Relaxed structures: Fm-3m Al(111) on P6/mmm NbB2(10-11)

12 cells of Al(111) on 6 of NbB2(10-11), with [01-1] along [10-1-2]; the film is strained by +1.2% and −4.6% in the plane and +1.7% along its normal. The learned potential PET-MAD placed the film on the substrate, for up to three pairs of terminations. DFT then relaxed up to 6 Å on each side of the interface, with the rest of the substrate held and the rest of the film rigid, and the same atoms of each slab alone.

The interface (Al72B72Nb36), relaxed in r2SCAN+rVV10:
180
Lattice="0 8.5368 0 -9.2947 0 0 0 0 38.4" pbc="T T F"
B -9.293 1.913 6.823
B -6.195 1.913 6.823
B -3.097 1.913 6.823
B -7.744 6.182 6.823
B -4.646 6.182 6.823
B -1.547 6.182 6.823
Nb -7.744 0.122 7.213
Nb -4.645 0.122 7.213
Nb -1.547 0.122 7.213
B -7.745 2.544 7.23
B -4.646 2.544 7.23
B -1.548 2.544 7.23
Nb -9.293 4.39 7.213
Nb -6.194 4.39 7.213
Nb -3.096 4.39 7.213
B -6.196 6.812 7.23
B -3.097 6.812 7.23
B 0.001 6.812 7.23
B -7.745 3.641 8.852
B -4.646 3.641 8.852
B -1.548 3.641 8.852
B -9.294 7.91 8.852
B -6.196 7.91 8.852
B -3.097 7.91 8.852
Nb -9.293 1.806 9.216
Nb -6.195 1.806 9.216
Nb -3.097 1.806 9.216
Nb -7.744 6.074 9.216
Nb -4.646 6.074 9.216
Nb -1.548 6.074 9.216
B -6.196 4.215 9.545
B -3.098 4.215 9.545
B 0 4.215 9.545
B -7.745 8.483 9.545
B -4.647 8.483 9.545
B -1.549 8.483 9.545
B -7.746 1.079 10.942
B -4.647 1.079 10.942
B -1.549 1.079 10.942
B -6.196 5.347 10.942
B -3.098 5.347 10.942
B 0 5.347 10.942
Nb -7.745 3.492 11.291
Nb -4.647 3.492 11.291
Nb -1.548 3.492 11.291
Nb -6.196 7.761 11.291
Nb -3.098 7.761 11.291
Nb 0.001 7.761 11.291
B -6.196 1.624 11.641
B -3.098 1.624 11.641
B 0 1.624 11.641
B -7.746 5.892 11.641
B -4.647 5.892 11.641
B -1.549 5.892 11.641
B -6.196 2.748 13.032
B -3.098 2.748 13.032
B 0 2.748 13.032
B -7.746 7.016 13.032
B -4.647 7.016 13.032
B -1.549 7.016 13.032
Nb -7.748 0.901 13.375
Nb -4.648 0.902 13.372
Nb -1.55 0.901 13.373
Nb -6.197 5.168 13.371
Nb -3.097 5.173 13.371
Nb 0 5.169 13.378
B -7.747 3.308 13.747
B -4.649 3.309 13.743
B -1.55 3.309 13.742
B -6.197 7.575 13.743
B -3.097 7.578 13.742
B -0.001 7.577 13.746
B -6.201 0.183 15.112
B -3.096 0.185 15.111
B -0.002 0.182 15.125
B -7.747 4.449 15.128
B -4.652 4.454 15.111
B -1.548 4.455 15.11
Nb -6.204 2.592 15.475
Nb -3.097 2.595 15.46
Nb -0.006 2.59 15.479
Nb -7.745 6.858 15.474
Nb -4.65 6.862 15.459
Nb -1.545 6.86 15.482
B -7.749 0.739 15.838
B -4.649 0.748 15.826
B -1.551 0.743 15.841
B -6.198 5.009 15.837
B -3.099 5.018 15.829
B -0.001 5.009 15.841
B -7.754 1.889 17.259
B -4.658 1.895 17.251
B -1.56 1.879 17.276
B -6.188 6.143 17.271
B -9.293 6.159 17.264
B -3.092 6.167 17.258
Nb -6.182 0.033 17.477
Nb -3.124 0.048 17.464
Nb -9.283 0.059 17.517
Nb -7.753 4.328 17.518
Nb -4.631 4.31 17.466
Nb -1.572 4.306 17.478
B -6.223 2.449 17.909
B -3.111 2.416 17.874
B -0.006 2.444 17.927
B -7.74 6.707 17.92
B -4.641 6.685 17.874
B -1.531 6.723 17.919
Al -4.963 1.634 19.634
Al -2.775 5.883 19.656
Al -7.454 0.028 19.947
Al -5.021 7.399 19.948
Al -0.375 1.534 20.009
Al -7.28 2.938 19.976
Al -2.74 3.136 19.962
Al -0.334 4.326 19.958
Al -7.408 5.803 20.024
Al -0.496 7.228 19.997
Al -2.72 0.285 20.201
Al -5.086 4.526 20.191
Al -1.13 0.144 22.342
Al -5.776 0.18 22.273
Al -8.111 1.556 22.287
Al -3.485 1.63 22.34
Al -5.801 2.976 22.279
Al -1.134 3.008 22.302
Al -8.11 4.405 22.324
Al -3.449 4.455 22.3
Al -1.157 5.828 22.266
Al -3.473 7.248 22.304
Al -8.12 7.275 22.29
Al -5.806 5.886 22.356
Al -8.845 0.162 24.632
Al -4.198 0.162 24.632
Al -6.522 1.585 24.632
Al -1.874 1.585 24.632
Al -8.845 3.008 24.632
Al -4.198 3.008 24.632
Al -6.522 4.431 24.632
Al -1.874 4.431 24.632
Al -8.845 5.853 24.632
Al -4.198 5.853 24.632
Al -6.522 7.276 24.632
Al -1.874 7.276 24.632
Al -7.296 0.162 26.967
Al -2.649 0.162 26.967
Al -4.972 1.585 26.967
Al -0.325 1.585 26.967
Al -7.296 3.008 26.967
Al -2.649 3.008 26.967
Al -4.972 4.431 26.967
Al -0.325 4.431 26.967
Al -7.296 5.853 26.967
Al -2.649 5.853 26.967
Al -4.972 7.276 26.967
Al -0.325 7.276 26.967
Al -5.702 0.158 29.298
Al -1.055 0.158 29.298
Al -8.026 1.581 29.298
Al -3.379 1.581 29.298
Al -5.702 3.004 29.298
Al -1.055 3.004 29.298
Al -8.026 4.426 29.298
Al -3.379 4.426 29.298
Al -5.702 5.849 29.298
Al -1.055 5.849 29.298
Al -8.026 7.272 29.298
Al -3.379 7.272 29.298
Al -8.78 0.152 31.646
Al -4.133 0.152 31.646
Al -6.457 1.574 31.646
Al -1.809 1.574 31.646
Al -8.78 2.997 31.646
Al -4.133 2.997 31.646
Al -6.457 4.42 31.646
Al -1.809 4.42 31.646
Al -8.78 5.843 31.646
Al -4.133 5.843 31.646
Al -6.457 7.266 31.646
Al -1.809 7.266 31.646

The strained slab of Fm-3m Al(111) alone (Al72), relaxed in r2SCAN+rVV10:
72
Lattice="0 8.5368 0 -9.2947 0 0 0 0 25.6" pbc="T T F"
Al -7.403 0.143 6.954
Al -2.756 0.143 6.954
Al -5.079 1.565 6.954
Al -0.432 1.565 6.954
Al -7.403 2.988 6.954
Al -2.756 2.988 6.954
Al -5.079 4.411 6.954
Al -0.432 4.411 6.954
Al -7.403 5.834 6.954
Al -2.756 5.834 6.954
Al -5.079 7.257 6.954
Al -0.432 7.257 6.954
Al -5.831 0.138 9.302
Al -1.183 0.138 9.302
Al -8.154 1.561 9.302
Al -3.507 1.561 9.302
Al -5.831 2.984 9.302
Al -1.183 2.984 9.302
Al -8.154 4.407 9.302
Al -3.507 4.407 9.302
Al -5.831 5.829 9.302
Al -1.183 5.829 9.302
Al -8.154 7.252 9.302
Al -3.507 7.252 9.302
Al -8.89 0.138 11.632
Al -4.243 0.138 11.632
Al -6.566 1.561 11.632
Al -1.919 1.561 11.632
Al -8.89 2.984 11.632
Al -4.243 2.984 11.632
Al -6.566 4.407 11.632
Al -1.919 4.407 11.632
Al -8.89 5.83 11.632
Al -4.243 5.83 11.632
Al -6.566 7.252 11.632
Al -1.919 7.252 11.632
Al -7.341 0.138 13.967
Al -2.694 0.138 13.967
Al -5.017 1.561 13.967
Al -0.37 1.561 13.967
Al -7.341 2.984 13.967
Al -2.694 2.984 13.967
Al -5.017 4.407 13.967
Al -0.37 4.407 13.967
Al -7.341 5.83 13.967
Al -2.694 5.83 13.967
Al -5.017 7.252 13.967
Al -0.37 7.252 13.967
Al -5.747 0.134 16.298
Al -1.1 0.134 16.298
Al -8.071 1.557 16.298
Al -3.424 1.557 16.298
Al -5.747 2.98 16.298
Al -1.1 2.98 16.298
Al -8.071 4.403 16.298
Al -3.424 4.403 16.298
Al -5.747 5.825 16.298
Al -1.1 5.825 16.298
Al -8.071 7.248 16.298
Al -3.424 7.248 16.298
Al -8.825 0.128 18.646
Al -4.178 0.128 18.646
Al -6.501 1.551 18.646
Al -1.854 1.551 18.646
Al -8.825 2.973 18.646
Al -4.178 2.973 18.646
Al -6.501 4.396 18.646
Al -1.854 4.396 18.646
Al -8.825 5.819 18.646
Al -4.178 5.819 18.646
Al -6.501 7.242 18.646
Al -1.854 7.242 18.646
